Relaxed crystal structures

ZrVGe2 (P-3m1), relaxed in r2SCAN:
{"group": "P-3m1", "cell": {"a": 3.617, "c": 6.621}, "sites": [["Zr", "1a", 0, 0, 0], ["V", "1b", 0, 0, 0.5], ["Ge", "2d", "1/3", "2/3", 0.2745]]}

ZrVGe2 (Pbam), relaxed in r2SCAN:
{"group": "Pbam", "cell": {"a": 10.242, "b": 9.443, "c": 8.267}, "sites": [["Zr", "8i", 0.0474, 0.6714, 0.2528], ["Zr", "4h", 0.1811, 0.1649, 0.5], ["V", "4e", 0, 0, 0.2537], ["V", "8i", 0.2467, 0.9208, 0.2494], ["Ge", "8i", 0.1827, 0.1719, 0.16], ["Ge", "4g", 0.0943, 0.8792, 0], ["Ge", "4h", 0.1001, 0.8678, 0.5], ["Ge", "4g", 0.3819, 0.9615, 0], ["Ge", "4h", 0.3829, 0.9596, 0.5]]}

ZrVGe2 (Immm), relaxed in r2SCAN:
{"group": "Immm", "cell": {"a": 18.115, "b": 8.243, "c": 5.368}, "sites": [["Zr", "8n", 0.4058, 0.2473, 0], ["Zr", "4f", 0.1407, 0.5, 0], ["V", "8k", 0.25, 0.25, 0.25], ["V", "4g", 0, 0.2476, 0], ["Ge", "8n", 0.1361, 0.1595, 0], ["Ge", "4e", 0.2993, 0, 0], ["Ge", "4f", 0.2981, 0.5, 0], ["Ge", "4i", 0, 0, 0.2716], ["Ge", "4j", 0.5, 0, 0.2334]]}

ZrVGe2 (P4/nmm), relaxed in r2SCAN:
{"group": "P4/nmm", "origin": 2, "cell": {"a": 3.719, "c": 9.831}, "sites": [["Zr", "2c", 0.25, 0.25, 0.2248], ["V", "2b", 0.75, 0.25, 0.5], ["Ge", "2a", 0.75, 0.25, 0], ["Ge", "2c", 0.25, 0.25, 0.6803]]}

ZrVGe2 (P21/m), relaxed in r2SCAN:
{"group": "P2_1/m", "cell": {"a": 6.722, "b": 3.923, "c": 5.218, "beta": 88.38}, "sites": [["V", "2e", 0.1811, 0.25, 0.1474], ["Zr", "2e", 0.6831, 0.25, 0.3605], ["Ge", "2e", 0.0349, 0.25, 0.6853], ["Ge", "2e", 0.5623, 0.25, 0.8522]]}

ZrVGe2 (Cmmm), relaxed in r2SCAN:
{"group": "Cmmm", "cell": {"a": 18.116, "b": 5.357, "c": 8.259}, "sites": [["Zr", "8o", 0.4056, 0, 0.2527], ["Zr", "4h", 0.1388, 0, 0.5], ["V", "8m", 0.25, 0.25, 0.2521], ["V", "4k", 0, 0, 0.2481], ["Ge", "8o", 0.1359, 0, 0.1592], ["Ge", "4g", 0.2926, 0, 0], ["Ge", "4h", 0.2985, 0, 0.5], ["Ge", "4i", 0, 0.2713, 0], ["Ge", "4j", 0, 0.2675, 0.5]]}

ZrVGe2 (Cmcm), relaxed in r2SCAN:
{"group": "Cmcm", "cell": {"a": 3.755, "b": 57.708, "c": 3.739}, "sites": [["Zr", "4c", 0, 0.0283, 0.25], ["Zr", "4c", 0, 0.3955, 0.25], ["Zr", "4c", 0, 0.2005, 0.25], ["V", "4c", 0, 0.6513, 0.25], ["V", "4c", 0, 0.8486, 0.25], ["V", "4c", 0, 0.7501, 0.25], ["Ge", "4c", 0, 0.4848, 0.25], ["Ge", "4c", 0, 0.5665, 0.25], ["Ge", "4c", 0, 0.9335, 0.25], ["Ge", "4c", 0, 0.1209, 0.25], ["Ge", "4c", 0, 0.3203, 0.25], ["Ge", "4c", 0, 0.2785, 0.25]]}

ZrVGe2 (Pbam), no spin, relaxed in r2SCAN:
{"group": "Pbam", "cell": {"a": 10.181, "b": 9.429, "c": 8.264}, "sites": [["Zr", "8i", 0.0476, 0.6719, 0.2528], ["Zr", "4h", 0.1803, 0.1635, 0.5], ["V", "4e", 0, 0, 0.2552], ["V", "8i", 0.2458, 0.9207, 0.2469], ["Ge", "8i", 0.1825, 0.1722, 0.1616], ["Ge", "4g", 0.0922, 0.882, 0], ["Ge", "4h", 0.1024, 0.8678, 0.5], ["Ge", "4g", 0.382, 0.9633, 0], ["Ge", "4h", 0.3807, 0.9583, 0.5]]}

ZrVGe2 (Pnnm), relaxed in r2SCAN:
{"group": "Pnnm", "cell": {"a": 10.311, "b": 9.457, "c": 8.219}, "sites": [["Zr", "8h", 0.0465, 0.6713, 0.2539], ["Zr", "4g", 0.3152, 0.6664, 0], ["V", "4e", 0, 0, 0.2421], ["V", "8h", 0.246, 0.9198, 0.2523], ["Ge", "8h", 0.1816, 0.172, 0.1584], ["Ge", "4g", 0.1025, 0.8662, 0], ["Ge", "4g", 0.4103, 0.3792, 0], ["Ge", "4g", 0.3821, 0.9603, 0], ["Ge", "4g", 0.1149, 0.4629, 0]]}
